Relaxed structures: Pmc21 AlInN2(110) [wurtzite (10-10)] on Pnma Cs2S(101)

2 cells of AlInN2(110) on 1 of Cs2S(101), with [001] along [010]; the film is strained by +1.2% and −0.3% in the plane and −0.3% along its normal. The learned potential PET-MAD placed the film on the substrate, for up to three pairs of terminations. DFT then relaxed up to 6 Å on each side of the interface, with the rest of the substrate held and the rest of the film rigid, and the same atoms of each slab alone.

The interface (28 Al, 24 Cs, 28 In, 56 N and 12 S atoms), relaxed in r2SCAN+rVV10:
148
Lattice="5.354 0 0 0 13.4236 0 0 0 53.76" pbc="T T F"
Cs 4.005 7.975 7.16
Cs 1.339 12.858 8.538
S 4.015 10.863 8.681
Cs 4.006 2.938 9.504
S 4.016 6.246 9.887
Cs 1.337 8.977 9.948
S 1.331 1.756 11.459
Cs 4.018 12.289 11.754
Cs 1.339 5.295 11.898
Cs 4.02 8.243 12.634
S 1.339 10.292 13.096
Cs 4.016 2.684 13.563
Cs 1.339 13.346 14.554
S 4.016 5.737 15.021
Cs 1.339 7.811 15.511
Cs 4.016 10.779 16.023
Cs 1.339 3.79 16.364
S 4.016 0.825 16.484
S 1.339 9.861 18.204
Cs 4.016 6.896 18.324
Cs 1.339 13.331 18.665
Cs 4.016 2.875 19.177
S 1.339 4.949 19.667
Cs 4.016 10.764 20.134
Cs 1.339 8.003 21.125
S 3.979 0.388 21.535
Cs 1.314 2.393 22.342
Cs 4.027 5.408 22.317
Cs 1.283 11.989 22.876
S 4.024 8.953 23.12
S 1.379 4.887 24.59
Cs 1.356 8.342 25.067
Cs 3.928 2.041 25.817
Cs 3.923 11.281 25.837
Cs 4.049 5.806 26.105
S 1.206 13.237 26.051
In 1.553 0.404 28.407
N 3.421 3.611 28.647
N 3.634 0.565 28.74
N 3.385 10.322 28.689
N 3.699 7.245 28.771
In 1.639 7.165 28.853
Al 1.671 3.726 28.987
Al 1.655 10.518 29.067
N 0.732 2.216 29.384
N 0.721 8.966 29.443
Al 4.185 2.119 29.523
Al 4.174 8.879 29.542
In 4.172 12.144 29.531
In 4.19 5.33 29.592
N 1.007 5.323 29.696
N 0.99 12.094 29.705
In 1.535 2.049 31.424
N 3.715 2.213 31.441
In 1.538 8.821 31.534
N 3.714 8.92 31.454
Al 1.543 12.145 31.54
N 3.426 5.254 31.606
Al 1.555 5.378 31.58
N 3.414 11.97 31.585
N 0.757 3.861 32.319
N 0.746 10.613 32.33
In 4.184 0.343 32.437
Al 4.223 3.757 32.425
Al 4.213 10.505 32.417
N 1.02 0.276 32.52
N 1.028 6.973 32.507
In 4.191 7.053 32.452
In 1.542 3.749 34.307
N 3.722 3.825 34.273
In 1.542 10.461 34.307
N 3.722 10.536 34.273
Al 1.551 0.336 34.371
Al 1.551 7.048 34.371
N 3.432 0.215 34.453
N 3.432 6.927 34.453
N 0.754 5.533 35.18
N 0.754 12.245 35.18
In 4.218 1.999 35.323
Al 4.228 5.412 35.261
In 4.218 8.711 35.323
Al 4.228 12.124 35.261
N 1.047 1.926 35.358
N 1.047 8.637 35.358
N 3.722 5.473 37.122
N 3.722 12.185 37.122
Al 1.551 1.985 37.219
In 1.542 5.398 37.155
Al 1.551 8.697 37.219
In 1.542 12.11 37.155
N 3.432 1.864 37.301
N 3.432 8.575 37.301
N 0.754 0.47 38.028
N 0.754 7.181 38.028
Al 4.228 0.349 38.11
Al 4.228 7.061 38.11
N 1.047 3.574 38.206
In 4.218 3.648 38.172
N 1.047 10.286 38.206
In 4.218 10.36 38.172
In 1.542 0.335 40.004
N 3.722 0.41 39.97
In 1.542 7.047 40.004
N 3.722 7.122 39.97
N 3.432 3.512 40.15
Al 1.551 3.633 40.068
N 3.432 10.224 40.15
Al 1.551 10.345 40.068
N 0.754 2.118 40.876
N 0.754 8.83 40.876
Al 4.228 1.998 40.958
In 4.218 5.296 41.02
Al 4.228 8.71 40.958
In 4.218 12.008 41.02
N 1.047 5.223 41.055
N 1.047 11.935 41.055
N 3.701 2.069 42.816
N 3.701 8.781 42.816
In 1.512 1.999 42.883
Al 1.539 5.269 42.909
In 1.512 8.71 42.883
Al 1.539 11.98 42.909
N 3.427 5.155 42.998
N 3.427 11.867 42.998
N 0.748 3.785 43.745
N 0.748 10.497 43.745
In 4.218 0.242 43.807
Al 4.233 3.642 43.765
In 4.218 6.954 43.807
Al 4.233 10.354 43.765
N 1.042 0.135 43.867
N 1.042 6.847 43.867
N 3.656 3.697 45.641
N 3.656 10.409 45.641
Al 1.495 0.194 45.791
In 1.488 3.691 45.811
Al 1.495 6.906 45.791
In 1.488 10.402 45.811
N 3.388 0.091 45.873
N 3.388 6.803 45.873
Al 4.327 5.29 46.291
Al 4.327 12.002 46.291
N 0.991 1.802 46.56
In 4.302 1.868 46.552
N 0.703 5.452 46.593
N 0.991 8.514 46.56
In 4.302 8.58 46.552
N 0.703 12.164 46.593

The slab of Pnma Cs2S(101) alone (24 Cs and 12 S atoms), relaxed in r2SCAN+rVV10:
36
Lattice="5.354 0 0 0 13.4236 0 0 0 33.6" pbc="T T F"
Cs 4.005 7.975 6.646
Cs 1.339 12.858 8.025
S 4.015 10.863 8.167
Cs 4.006 2.938 8.991
S 4.016 6.246 9.374
Cs 1.337 8.977 9.434
S 1.331 1.756 10.945
Cs 4.018 12.289 11.24
Cs 1.339 5.295 11.384
Cs 4.02 8.243 12.12
S 1.339 10.292 12.583
Cs 4.016 2.684 13.049
Cs 1.339 13.346 14.04
S 4.016 5.737 14.507
Cs 1.339 7.811 14.998
Cs 4.016 10.779 15.51
Cs 1.339 3.79 15.85
S 4.016 0.825 15.97
S 1.339 9.861 17.69
Cs 4.016 6.896 17.81
Cs 1.339 13.331 18.151
Cs 4.016 2.875 18.663
S 1.339 4.949 19.153
Cs 4.016 10.764 19.62
Cs 1.339 8.003 20.611
S 4.017 0.366 20.962
Cs 1.34 2.416 21.478
Cs 4.009 5.389 22.224
Cs 1.338 11.791 22.391
S 4.014 8.936 22.723
Cs 4.024 1.66 24.135
S 1.332 4.397 24.215
Cs 1.337 7.713 24.594
Cs 4.018 11.208 25.547
S 1.342 13.201 25.482
Cs 1.37 2.667 26.905

The strained slab of Pmc21 AlInN2(110) [wurtzite (10-10)] alone (28 Al, 28 In and 56 N atoms), relaxed in r2SCAN+rVV10:
112
Lattice="5.354 0 0 0 13.4236 0 0 0 32" pbc="T T F"
In 1.621 0.45 7.096
N 3.667 0.513 7.105
N 3.368 3.57 7.055
In 1.622 7.162 7.096
N 3.667 7.225 7.106
N 3.368 10.281 7.055
Al 1.643 3.738 7.37
Al 1.643 10.45 7.37
N 0.703 2.221 7.795
In 4.163 5.331 7.843
N 0.703 8.933 7.794
In 4.163 12.043 7.843
Al 4.162 2.123 7.863
Al 4.162 8.835 7.863
N 0.977 5.336 8.02
N 0.977 12.048 8.02
In 1.533 2.076 9.849
N 3.707 2.184 9.796
In 1.533 8.788 9.849
N 3.706 8.895 9.795
N 3.411 5.238 9.917
Al 1.544 5.391 9.893
N 3.411 11.95 9.918
Al 1.544 12.103 9.893
Al 4.204 3.761 10.749
N 0.738 3.877 10.661
Al 4.204 10.472 10.749
N 0.738 10.589 10.661
In 4.179 0.314 10.774
In 4.179 7.026 10.774
N 1.016 0.25 10.85
N 1.016 6.962 10.85
In 1.532 3.734 12.642
N 3.712 3.809 12.608
In 1.532 10.446 12.642
N 3.712 10.521 12.608
Al 1.541 0.321 12.706
Al 1.541 7.032 12.706
N 3.422 0.199 12.788
N 3.422 6.911 12.788
N 0.744 5.517 13.514
N 0.744 12.229 13.514
Al 4.218 5.397 13.596
Al 4.218 12.109 13.596
N 1.037 1.91 13.693
In 4.209 1.983 13.658
N 1.037 8.622 13.693
In 4.209 8.695 13.658
In 1.532 5.383 15.49
N 3.712 5.458 15.456
In 1.532 12.094 15.49
N 3.712 12.169 15.456
N 3.422 1.848 15.636
Al 1.541 1.969 15.554
N 3.422 8.56 15.636
Al 1.541 8.681 15.554
Al 4.218 0.334 16.444
N 0.744 0.454 16.363
Al 4.218 7.046 16.444
N 0.744 7.166 16.363
N 1.037 3.559 16.541
In 4.209 3.632 16.506
N 1.037 10.27 16.541
In 4.209 10.344 16.506
In 1.532 0.319 18.338
N 3.712 0.395 18.305
In 1.532 7.031 18.338
N 3.712 7.106 18.305
Al 1.541 3.618 18.402
Al 1.541 10.33 18.402
N 3.422 3.497 18.484
N 3.422 10.208 18.484
N 0.744 2.103 19.211
N 0.744 8.815 19.211
Al 4.218 1.982 19.293
Al 4.218 8.694 19.293
N 1.037 5.207 19.389
In 4.209 5.281 19.355
N 1.037 11.919 19.389
In 4.209 11.992 19.355
In 1.502 1.983 21.218
N 3.691 2.053 21.151
Al 1.529 5.253 21.244
In 1.502 8.695 21.218
N 3.691 8.765 21.151
Al 1.529 11.965 21.244
N 3.417 5.14 21.333
N 3.417 11.851 21.333
In 4.208 0.227 22.141
Al 4.223 3.626 22.1
N 0.738 3.77 22.08
In 4.208 6.939 22.141
Al 4.223 10.338 22.1
N 0.738 10.481 22.08
N 1.032 0.12 22.201
N 1.032 6.832 22.201
N 3.646 3.682 23.976
N 3.646 10.394 23.976
Al 1.485 0.179 24.126
In 1.479 3.675 24.145
Al 1.485 6.89 24.126
In 1.479 10.387 24.145
N 3.378 0.075 24.207
N 3.378 6.787 24.207
Al 4.317 5.274 24.625
Al 4.317 11.986 24.625
N 0.981 1.786 24.895
In 4.292 1.852 24.887
N 0.693 5.437 24.927
N 0.981 8.498 24.895
In 4.292 8.564 24.887
N 0.693 12.149 24.927
